Relaxed structures from a DFT study of F on O's site next to interstitial H in LaAlO3 (R-3c)

They can include metastable forms and reference structures, such as a clean host or a free molecule. Learned potentials proposed many of the starting structures, and made any amorphous part.

A periodic cell (Al32FHLa32O95, charge +2), relaxed in r2SCAN:
161
Lattice="0 0 -13.1111 0 -12.3986 4.3704 -10.7375 6.1993 4.3704" pbc="T T T"
O -1.419 -0.663 -11.976
Al -2.705 -1.482 -10.859
Al -5.367 3.096 -10.922
O -1.304 -2.272 -9.874
O -0.112 -4.682 -9.787
O -2.868 -0.031 -9.765
La -2.547 -4.7 -9.738
Al -5.357 -3.033 -8.705
La -2.676 -10.835 -7.65
O -2.527 -6.178 -7.676
O -4.081 -3.975 -7.654
O -5.18 -1.502 -7.695
O -6.771 0.671 -7.653
La -10.644 3.107 -7.655
O -7.926 3.121 -7.678
O -1.398 -8.63 -7.649
O -4.078 -8.387 -7.613
La -5.357 -6.228 -7.606
O -6.753 -3.729 -7.637
O -1.389 -3.74 -7.615
La -2.664 -1.545 -7.613
O -1.407 0.675 -7.64
O -9.457 0.913 -7.622
O -4.087 0.948 -7.596
La -5.37 3.101 -7.646
O -9.455 5.323 -7.648
Al -0.007 -9.309 -6.554
Al -10.727 -0.005 -6.555
Al -5.365 0.007 -6.553
Al -0.007 -0.001 -6.559
Al -2.685 -4.65 -6.541
O -1.291 -10.239 -5.503
O -3.973 -9.974 -5.458
La -2.685 -7.757 -5.452
O -3.969 -5.569 -5.49
O -6.647 -5.319 -5.463
O -1.288 -5.323 -5.451
La -10.731 -3.108 -5.456
La -5.371 -3.105 -5.455
O -6.648 -0.933 -5.507
O -1.281 -0.923 -5.491
O -9.331 -0.688 -5.47
O -3.962 -0.672 -5.461
La -8.05 1.54 -5.456
La -2.684 1.547 -5.466
O -9.341 3.737 -5.495
O -5.522 -7.763 -5.441
O -0.161 -7.776 -5.422
O -8.206 -3.129 -5.438
O -2.837 -3.122 -5.431
O -5.543 1.514 -5.417
Al -2.69 -10.843 -4.359
Al -5.366 -6.2 -4.366
Al -0.009 -6.197 -4.358
Al -8.048 -1.557 -4.38
Al -2.683 -1.551 -4.373
Al -10.724 3.103 -4.367
Al -5.363 3.088 -4.382
O -2.513 -9.264 -3.324
La -0.007 -9.295 -3.282
O -4.09 -7.078 -3.273
O -10.591 -4.638 -3.312
La -8.063 -4.645 -3.288
O -5.203 -4.63 -3.29
La -2.681 -4.644 -3.288
O -6.77 -2.433 -3.286
O -1.405 -2.431 -3.27
La -10.713 -0.012 -3.254
O -7.901 0.023 -3.311
La -5.374 0.006 -3.289
O -2.527 0.01 -3.294
O -9.444 2.238 -3.271
O -4.076 2.221 -3.284
La -8.079 4.635 -3.282
O -10.605 4.676 -3.327
O -6.77 -6.828 -3.246
O -1.41 -6.809 -3.216
O -9.452 -2.186 -3.245
O -4.082 -2.183 -3.244
O -6.76 2.485 -3.234
Al -2.696 -7.76 -2.181
Al -8.05 -7.747 -2.185
Al -5.369 -3.097 -2.197
Al -0.006 -3.099 -2.176
Al -8.05 1.558 -2.182
O -3.972 -8.707 -1.151
La -2.675 -1.5 -1.157
O -0.134 -10.87 -1.061
O -6.655 -8.426 -1.097
O -1.292 -8.423 -1.085
La -10.729 -6.195 -1.094
O -8.202 -6.221 -1.063
La -5.413 -6.211 -1.124
O -6.655 -4.008 -1.117
O -1.31 -4.019 -1.086
O -9.343 -3.781 -1.096
O -5.534 -1.558 -1.078
O -0.162 -1.578 -1.053
La -8.085 -1.542 -1.113
O -9.345 0.629 -1.125
O -3.976 0.641 -1.128
O -6.658 0.883 -1.087
La -10.732 3.093 -1.08
O -8.215 3.074 -1.05
La -5.369 3.071 -1.081
O -2.898 -6.252 -1.012
O -3.961 -3.741 -1.038
Al -0.004 -9.295 0
Al -8.063 -4.657 -0.001
Al -2.712 -4.723 -0.028
Al -5.369 0.017 -0.009
Al -0.005 -0.007 0.001
Al -8.049 4.646 -0.003
O -5.171 -7.726 1.012
F -2.512 -3.06 1.041
La -5.467 -2.982 0.976
O -1.391 -9.938 1.129
La -2.655 -7.786 1.104
O -6.768 -5.54 1.105
O -1.432 -5.474 1.128
O -9.458 -5.284 1.12
O -7.92 -3.079 1.063
O -9.459 -0.87 1.097
O -4.065 -0.911 1.071
O -6.762 -0.644 1.116
O -10.588 1.576 1.074
La -8.061 1.556 1.09
O -5.207 1.56 1.07
O -6.763 3.771 1.09
O -9.452 4.026 1.131
O -4.106 -5.145 1.247
Al -5.392 -6.324 2.136
Al -2.684 -10.846 2.183
Al -8.064 -1.543 2.19
H -4.826 -4.5 2.665
O -6.646 -7.14 3.23
O -3.963 -2.551 3.179
O -6.659 2.186 3.246
O -1.293 -11.532 3.286
O -2.834 -9.319 3.306
O -1.287 -7.105 3.252
O -9.335 -6.876 3.268
O -3.982 -6.869 3.277
O -5.527 -4.667 3.327
La -8.123 -4.648 3.268
O -9.342 -2.461 3.25
O -6.645 -2.218 3.276
La -10.728 -0.003 3.273
O -8.206 -0.017 3.303
La -5.398 0.028 3.286
O -9.346 2.427 3.286
Al -2.686 -7.759 4.374
Al -8.051 1.547 4.368
O -7.885 -6.172 5.416
O -10.606 -1.516 5.428
La -10.727 -6.196 5.463
O -9.446 -3.968 5.456
La -8.062 -1.55 5.467
Al -8.045 -4.649 6.547
La -8.05 -7.746 7.637
O -9.339 -5.574 7.607

A periodic cell (Al32FHLa32O95), relaxed in r2SCAN:
161
Lattice="0 0 -13.1111 0 -12.3986 4.3704 -10.7375 6.1993 4.3704" pbc="T T T"
La -0.058 -0.031 -9.97
O -0.094 -4.611 -9.918
O -2.788 0.032 -9.898
O -1.249 -7.059 -9.786
O -3.933 -2.409 -9.785
O -1.264 -2.192 -9.846
La -5.362 0.015 -9.841
O -6.622 2.237 -9.789
Al -0.027 -3.134 -8.728
Al -2.682 1.533 -8.74
O -1.468 -3.919 -7.768
O -1.418 -8.688 -7.663
La -0.011 -6.217 -7.653
La -2.691 -1.594 -7.659
O -6.801 0.624 -7.651
O -4.118 0.847 -7.707
La -5.376 3.086 -7.654
O -9.491 5.26 -7.656
O -2.594 -6.277 -7.592
O -4.125 -4.034 -7.645
O -5.253 -1.591 -7.597
O -1.436 0.584 -7.645
O -7.959 3.057 -7.582
O -0.088 -1.779 -7.446
Al -2.694 -4.679 -6.569
Al -5.367 -0.008 -6.562
Al -0.098 -0.117 -6.506
O -3.943 -9.925 -5.462
La -2.687 -7.758 -5.474
O -5.486 -7.718 -5.523
O -0.12 -7.715 -5.521
O -6.624 -5.28 -5.472
O -1.261 -5.294 -5.466
La -10.726 -3.094 -5.47
O -8.175 -3.069 -5.516
La -5.37 -3.103 -5.472
O -2.783 -3.071 -5.533
O -9.316 -0.639 -5.463
O -3.942 -0.629 -5.463
La -8.062 1.538 -5.468
La -2.688 1.54 -5.472
O -5.479 1.582 -5.522
O -1.267 -10.159 -5.422
O -9.303 -5.511 -5.418
O -3.936 -5.522 -5.42
La -0.011 -3.142 -5.446
O -6.628 -0.86 -5.424
O -9.326 3.841 -5.362
O -1.28 -0.842 -5.327
Al -5.366 -6.207 -4.382
Al -8.049 -1.559 -4.371
Al -2.699 -1.56 -4.358
Al -5.37 3.092 -4.381
La -0.032 -9.259 -3.278
O -4.119 -7.142 -3.284
O -6.803 -6.904 -3.344
O -1.431 -6.908 -3.333
La -8.037 -4.656 -3.268
O -5.231 -4.692 -3.255
La -2.69 -4.669 -3.283
O -6.786 -2.479 -3.288
O -1.455 -2.502 -3.258
O -9.464 -2.267 -3.305
O -4.126 -2.242 -3.338
La -5.372 -0.002 -3.284
La -0.004 -0.002 -3.278
O -9.478 2.142 -3.297
O -4.117 2.182 -3.279
O -6.799 2.388 -3.346
La -8.033 4.583 -3.282
O -2.583 -9.356 -3.217
O -10.604 -4.695 -3.221
O -7.931 -0.041 -3.243
O -2.589 -0.047 -3.202
Al -2.692 -7.758 -2.188
Al -8.06 -7.737 -2.175
Al -10.733 -3.105 -2.173
Al -5.357 -3.103 -2.199
Al -0.006 -3.105 -2.187
Al -8.054 1.537 -2.196
Al -2.685 1.547 -2.192
O -0.102 -10.847 -1.199
O -2.8 -6.17 -1.157
O -8.145 -6.122 -1.164
O -0.119 -1.511 -1.16
O -8.159 3.129 -1.158
O -6.631 -8.382 -1.102
O -1.251 -8.382 -1.1
La -5.38 -6.205 -1.11
O -6.581 -4.003 -1.109
O -3.912 -3.717 -1.118
La -8.032 -1.517 -1.089
O -5.491 -1.517 -1.121
La -2.681 -1.544 -1.103
O -9.311 0.698 -1.05
O -6.617 0.926 -1.113
O -3.939 -8.607 -1.038
O -1.231 -3.973 -1.025
O -9.331 -3.741 -1.008
O -3.934 0.695 -1.046
Al -2.684 -4.661 -0.014
Al -7.971 -4.532 0
Al -10.735 -0.006 -0.004
Al -5.36 0.029 0.003
Al -8.064 4.651 -0.017
F -9.672 -5.989 0.83
O -7.629 -2.873 0.935
O -1.428 -10.012 1.014
O -4.148 -5.351 1.007
O -1.425 -0.699 1.028
O -9.504 3.959 1.019
O -5.296 -7.777 1.126
La -2.693 -7.764 1.08
O -6.877 -5.55 1.128
O -1.449 -5.597 1.093
La -5.304 -3.081 1.086
O -2.567 -3.146 1.136
La -0.003 -3.127 1.082
O -9.468 -0.909 1.082
O -4.096 -0.908 1.089
O -6.765 -0.513 1.115
O -10.629 1.503 1.149
La -8.058 1.566 1.094
O -5.205 1.564 1.111
O -6.81 3.73 1.093
H -9.039 -4.289 1.441
Al -5.385 -6.194 2.178
Al -0.001 -6.21 2.174
Al -2.688 -1.559 2.178
Al -8.007 -1.51 2.161
O -2.793 -9.265 3.214
O -9.31 -6.83 3.229
O -3.936 -6.835 3.248
O -5.467 -4.618 3.232
O -8.195 0.032 3.249
O -1.245 -11.462 3.274
La -5.366 -9.296 3.278
O -6.616 -7.061 3.333
La -2.685 -4.668 3.27
La -8.026 -4.636 3.31
O -9.283 -2.435 3.267
O -6.613 -2.156 3.287
La -10.728 -0.006 3.27
O -9.3 2.489 3.27
Al -10.727 -3.118 4.339
Al -10.732 6.197 4.344
Al -2.685 -7.757 4.36
Al -5.366 -3.098 4.368
Al -8.058 1.548 4.369
O -4.117 -8.436 5.401
O -6.797 -3.782 5.423
La -8.048 -1.551 5.447
O -9.494 0.851 5.403
La -2.696 -10.841 5.451
O -7.953 -6.235 5.502
La -5.37 -6.209 5.454
O -9.485 -4.028 5.451
O -10.612 -1.596 5.491
Al -5.366 -9.294 6.547
Al -8.054 -4.65 6.555
La -8.048 -7.745 7.643
